Relaxed structures from a DFT study of SiH2Cl2 adsorbed on bare monoclinic ZrO2(-111)

They can include metastable forms and reference structures, such as a clean host or a free molecule. Learned potentials proposed many of the starting structures, and made any amorphous part.

A slab (Cl2H2O72SiZr36), relaxed in r2SCAN+rVV10 with the first 36 atoms held:
113
Lattice="11.9703 0 0 -4.9808 11.1149 0 0 0 30" pbc="T T F"
O 8.003 3.232 5
O 2.352 6.937 5
O -3.298 10.642 5
O 10.682 0.442 5.446
O 5.032 4.147 5.446
O -0.619 7.852 5.446
O 4.436 0.532 5.537
O -1.214 4.237 5.537
O 5.106 7.942 5.537
O 8.232 0.659 5.926
Zr 9.528 2.347 5.899
O 2.582 4.364 5.926
Zr 3.877 6.052 5.899
O -3.069 8.069 5.926
Zr -1.773 9.757 5.899
O 1.8 2.027 6.142
O 8.12 5.732 6.142
O 2.47 9.437 6.142
Zr 3.832 2.599 6.155
Zr -1.819 6.304 6.155
Zr 4.501 10.009 6.155
Zr 6.307 0.128 6.431
Zr 0.589 0.353 6.428
Zr 0.657 3.833 6.431
Zr 6.909 4.058 6.428
Zr 6.976 7.538 6.431
Zr 1.258 7.763 6.428
O 5.876 2.143 6.948
O 0.226 5.848 6.948
O 6.546 9.553 6.948
O -0.562 2.257 7.149
O 5.758 5.962 7.149
O 0.108 9.667 7.149
O 8.593 3.098 7.498
O 2.943 6.803 7.498
O -2.708 10.508 7.498
O 3.765 2.928 8.132
O -1.879 6.653 8.142
O 4.444 10.368 8.143
O 6.691 0.205 8.523
O 1.036 3.917 8.502
O 7.364 7.624 8.515
O 0.242 0.298 8.736
O 6.564 4.009 8.733
O 0.916 7.719 8.74
Zr 5.552 2.067 9.058
Zr -0.116 5.772 9.05
Zr 6.205 9.483 9.058
O -1.4 4.18 9.224
O 4.925 7.882 9.209
O 4.265 0.465 9.28
Zr -0.271 2.29 9.286
Zr 6.047 5.993 9.286
Zr 0.385 9.701 9.323
Zr 8.613 3.596 9.525
Zr 2.971 7.292 9.485
Zr -2.69 11.007 9.516
O 9.75 1.723 9.592
O 4.083 5.433 9.564
O -1.579 9.131 9.569
Zr 2.794 3.834 9.741
Zr 8.461 0.148 9.772
Zr -2.852 7.535 9.764
O 1.779 1.883 10.067
O 8.107 5.587 10.078
O 2.476 9.295 10.074
O 7.314 1.98 10.292
O 1.64 5.676 10.288
O -4.005 9.389 10.313
O 4.559 3.012 10.618
O -1.063 6.682 10.674
O 5.241 10.365 10.684
O -0.255 2.802 11.303
O 6.068 6.485 11.309
O 0.386 10.001 11.384
O 3.227 7.315 11.614
O 8.873 3.618 11.681
O -2.381 11.042 11.676
O 2.46 3.754 11.841
O 8.096 0.031 11.875
O -3.181 7.451 11.866
Zr 2.187 9.143 12.244
Zr 1.407 1.844 12.372
Zr 7.664 2.047 12.442
Zr 7.76 5.517 12.373
Zr 2.027 5.753 12.379
Zr -3.622 9.452 12.402
O 5.657 1.434 12.523
O 0.226 0.155 12.64
Zr 4.497 3.279 12.608
O 6.517 3.837 12.654
Zr -1.127 7.003 12.661
Zr 5.18 10.701 12.684
O 0.102 5.234 12.846
O 0.933 7.574 12.781
Zr -1.202 3.537 12.905
Zr 5.148 7.214 12.919
O 6.457 8.932 12.944
Zr -0.608 11.002 12.905
O 9.613 1.638 13.205
O 3.905 5.368 13.249
O 4.004 9.069 13.24
O 3.286 1.771 13.332
O -2.332 5.451 13.348
O -1.732 9.066 13.299
O 0.336 2.673 13.801
O 6.675 6.337 13.805
O 1.231 10.123 13.877
H 4.769 0.38 14.88
Cl 6.863 1.972 15.183
Si 1.295 10.968 15.284
Cl 3.341 10.454 15.834
H 0.747 10.516 16.575

A slab (Cl2H2O72SiZr36), relaxed in r2SCAN+rVV10 with the first 36 atoms held:
113
Lattice="11.9703 0 0 -4.9808 11.1149 0 0 0 30" pbc="T T F"
O 8.003 3.232 5
O 2.352 6.937 5
O -3.298 10.642 5
O 10.682 0.442 5.446
O 5.032 4.147 5.446
O -0.619 7.852 5.446
O 4.436 0.532 5.537
O -1.214 4.237 5.537
O 5.106 7.942 5.537
O 8.232 0.659 5.926
Zr 9.528 2.347 5.899
O 2.582 4.364 5.926
Zr 3.877 6.052 5.899
O -3.069 8.069 5.926
Zr -1.773 9.757 5.899
O 1.8 2.027 6.142
O 8.12 5.732 6.142
O 2.47 9.437 6.142
Zr 3.832 2.599 6.155
Zr -1.819 6.304 6.155
Zr 4.501 10.009 6.155
Zr 6.307 0.128 6.431
Zr 0.589 0.353 6.428
Zr 0.657 3.833 6.431
Zr 6.909 4.058 6.428
Zr 6.976 7.538 6.431
Zr 1.258 7.763 6.428
O 5.876 2.143 6.948
O 0.226 5.848 6.948
O 6.546 9.553 6.948
O -0.562 2.257 7.149
O 5.758 5.962 7.149
O 0.108 9.667 7.149
O 8.593 3.098 7.498
O 2.943 6.803 7.498
O -2.708 10.508 7.498
O 3.775 2.957 8.135
O -1.88 6.66 8.14
O 4.449 10.384 8.129
O 6.693 0.22 8.511
O 1.044 3.917 8.515
O 7.369 7.623 8.511
O 0.242 0.312 8.742
O 6.565 4.013 8.73
O 0.911 7.719 8.74
Zr 5.54 2.066 9.046
Zr -0.109 5.783 9.041
Zr 6.225 9.477 9.054
O 4.249 0.472 9.201
O -1.397 4.172 9.206
O 4.92 7.882 9.166
Zr -0.283 2.299 9.317
Zr 6.046 6.004 9.283
Zr 0.392 9.714 9.309
Zr 8.616 3.616 9.507
Zr 2.971 7.327 9.515
Zr -2.689 10.985 9.504
O 9.75 1.725 9.634
O 4.095 5.432 9.606
O -1.555 9.13 9.595
Zr 8.448 0.122 9.743
Zr 2.808 3.853 9.742
Zr -2.863 7.554 9.779
O 1.795 1.88 10.075
O 8.097 5.598 10.077
O 2.445 9.309 10.069
O 7.304 1.993 10.295
O 1.65 5.691 10.291
O -3.994 9.396 10.298
O 5.18 10.293 10.639
O 4.574 2.953 10.651
O -1.09 6.639 10.659
O 6.071 6.561 11.294
O 0.434 10.248 11.331
O -0.205 2.854 11.36
O 3.274 7.347 11.643
O 8.952 3.652 11.654
O -2.356 11.065 11.654
O 2.466 3.749 11.837
O 8.124 0.064 11.855
O -3.211 7.491 11.873
Zr 1.554 1.752 12.243
O 0.169 0.231 12.326
Zr 7.688 2.06 12.369
Zr 7.745 5.593 12.367
Zr 2.052 5.757 12.37
Zr 2.108 9.255 12.377
Zr -3.581 9.509 12.483
Zr 4.546 3.336 12.625
O 6.571 3.892 12.59
Zr -1.102 7.008 12.629
Zr 5.194 10.729 12.603
O 0.932 7.545 12.651
O 5.803 1.556 12.939
Zr -1.276 3.613 12.876
Zr 5.133 7.302 12.896
O 6.448 8.997 12.906
O 0.149 5.17 12.951
Zr -0.513 10.947 12.98
O -1.55 8.973 13.072
O 9.605 1.679 13.23
O 3.361 1.808 13.286
O 3.921 5.371 13.254
O -2.337 5.463 13.309
O 3.988 9.165 13.339
O 6.649 6.39 13.796
O 1.042 10.071 13.826
O 0.405 2.499 13.911
Cl -3.083 10.724 14.751
H 11.177 0.725 15.43
Si -0.04 1.993 15.381
Cl -1.507 3.483 15.774
H 0.976 2.141 16.432
